Monoclinic Ca2SnI6 from first principles

This crystal was built from Sr2SnI6 (C2/m; itself a constructed crystal) by replacing Sr by Ca.

How was it computed?
We optimised the atoms and lattice with plane-wave r2SCAN+rVV10 in our DFT code, keeping the symmetry. We then ran the hybrid HSE06 (our DFT code) on the result. For comparison we relaxed it with rVV10 (our DFT code).

Computing times, on virtual CPUs of a shared AMD EPYC server
Method | k-points | One run
r2SCAN+rVV10 (our DFT code) | 5×3×5 | 71 s on 2 CPUs
rVV10 (our DFT code) | 5×3×5 | 67 s on 1 CPU
MS2 (VASP) | 5×3×5 | not given
mTASK (VASP) | 5×3×5 | not given
HSE06 (our DFT code) | 3×2×3 | 46 s on 2 CPUs
DD-r2SCANH (VASP) | 3×2×3 | not given
One run is the wall time to compute the 9-atom cell from scratch, at fixed geometry with those k-points, plus any analysis of its bands, orbitals and charges, which differs between methods. One run of DD-r2SCANH (VASP) leaves out the run for its permittivity.

Spin-orbit coupling is left out of the properties listed below, though the crystal holds I. The formation energy's elemental references include the I2 molecule.

Where are the atoms?
The crystal is monoclinic (C2/m). Its primitive cell in extended XYZ format, in Å:
9
Lattice="-4.4716 0 0 0 -1.3525 8.6162 2.2358 9.5438 -0.2761" pbc="T T T"
Ca 0 5.458 5.552
Ca -2.236 2.733 2.788
Sn 0 0 0
I 0 3.114 0.629
I -2.236 5.077 7.711
I 0 2.383 4.952
I -2.236 5.809 3.388
I -2.236 -0.346 2.235
I 0 8.537 6.105

What is known of its stability?
At 0 K, r2SCAN+rVV10 finds no imaginary vibration at the zone centre.

What does the calculation predict?
Property | r2SCAN+rVV10 | HSE06 | rVV10
Band gap (eV) | 2.70 | 3.09 | 2.35
Formation energy (eV/atom) | −1.678 | n/a | −1.623
Volume per atom (Å³) | 40.67 | n/a | 40.83
Bulk modulus (GPa) | n/a | n/a | 16
Harmonic-mean electron mass (m_e) | 0.598 | n/a | 0.593

In r2SCAN+rVV10 the gap is indirect; the valence edge is mainly I p and Sn s; the conduction edge is mainly Sn p. mTASK in the program VASP disagrees on the harmonic-mean electron mass, giving 0.762 m_e.